Relaxed structures: P63mc GaN(10-10) on I41/a CaMoO4(101)

4 cells of GaN(10-10) on 2 of CaMoO4(101), with [0001] along [010]; the film is strained by +0.5% and −2.2% in the plane and +0.7% along its normal. The learned potential PET-MAD placed the film on the substrate, for up to three pairs of terminations. DFT then relaxed up to 6 Å on each side of the interface, with the rest of the substrate held and the rest of the film rigid, and the same atoms of each slab alone.

The strained slab of P63mc GaN(10-10) alone (56 Ga and 56 N atoms), relaxed in r2SCAN+rVV10:
112
Lattice="5.2092 0 0 0 12.4472 0 0 0 30.72" pbc="T T F"
N 2.116 1.421 6.583
N 2.116 4.533 6.583
N 2.116 7.645 6.583
N 2.116 10.757 6.583
Ga 3.902 4.533 6.85
Ga 3.902 7.645 6.85
Ga 3.902 10.756 6.85
Ga 3.902 1.421 6.85
Ga 1.483 2.977 7.414
Ga 1.483 6.089 7.414
Ga 1.483 9.201 7.414
Ga 1.483 12.313 7.414
N 4.748 2.977 7.505
N 4.748 6.089 7.505
N 4.748 9.2 7.505
N 4.748 12.312 7.505
N 2.115 2.977 9.337
N 2.115 6.089 9.337
N 2.115 9.201 9.337
N 2.115 12.313 9.337
Ga 4.052 2.977 9.391
Ga 4.052 6.089 9.391
Ga 4.051 9.2 9.391
Ga 4.052 12.312 9.391
Ga 1.479 1.422 10.266
N 4.731 1.421 10.288
Ga 1.479 4.533 10.266
N 4.732 4.533 10.288
Ga 1.479 7.645 10.266
N 4.732 7.645 10.288
Ga 1.479 10.757 10.266
N 4.731 10.756 10.288
N 2.118 1.423 12.109
Ga 4.07 1.42 12.117
N 2.118 4.535 12.109
Ga 4.07 4.532 12.117
N 2.118 7.647 12.109
Ga 4.07 7.644 12.117
N 2.118 10.759 12.109
Ga 4.07 10.756 12.117
Ga 1.466 2.979 13.055
N 4.723 2.977 13.063
Ga 1.466 6.09 13.055
N 4.723 6.089 13.063
Ga 1.466 9.202 13.055
N 4.723 9.201 13.063
Ga 1.466 12.314 13.055
N 4.723 12.312 13.063
N 2.118 2.979 14.884
Ga 4.07 2.976 14.892
N 2.118 6.091 14.884
Ga 4.07 6.088 14.892
N 2.118 9.203 14.884
Ga 4.07 9.2 14.892
N 2.118 12.315 14.884
Ga 4.07 12.312 14.892
Ga 1.466 1.423 15.83
N 4.723 1.421 15.838
Ga 1.466 4.535 15.83
N 4.723 4.533 15.838
Ga 1.466 7.646 15.83
N 4.723 7.645 15.838
Ga 1.466 10.758 15.83
N 4.723 10.757 15.838
N 2.118 1.423 17.66
Ga 4.07 1.42 17.667
N 2.118 4.535 17.66
Ga 4.07 4.532 17.667
N 2.118 7.647 17.66
Ga 4.07 7.644 17.667
N 2.118 10.759 17.66
Ga 4.07 10.756 17.667
Ga 1.466 2.979 18.605
N 4.723 2.977 18.613
Ga 1.466 6.09 18.605
N 4.723 6.089 18.613
Ga 1.466 9.202 18.605
N 4.723 9.201 18.613
Ga 1.466 12.314 18.605
N 4.723 12.312 18.613
N 2.128 2.977 20.433
N 2.128 6.089 20.433
N 2.128 9.2 20.433
N 2.128 12.312 20.433
Ga 4.085 2.976 20.453
Ga 4.085 6.088 20.453
Ga 4.085 9.2 20.453
Ga 4.085 12.312 20.453
Ga 1.446 1.421 21.324
Ga 1.446 4.533 21.324
Ga 1.446 7.645 21.324
Ga 1.446 10.757 21.324
N 4.718 1.42 21.388
N 4.718 4.532 21.388
N 4.718 7.644 21.388
N 4.718 10.756 21.388
N 2.141 1.421 23.214
N 2.141 4.533 23.214
N 2.141 7.644 23.214
N 2.141 10.756 23.214
Ga 4.085 1.42 23.3
Ga 4.085 4.532 23.3
Ga 4.085 7.644 23.3
Ga 4.085 10.755 23.3
Ga 1.293 2.977 23.859
Ga 1.293 6.089 23.859
Ga 1.293 9.201 23.859
Ga 1.293 12.312 23.859
N 4.718 2.975 24.142
N 4.718 6.087 24.142
N 4.718 9.199 24.142
N 4.718 12.311 24.142
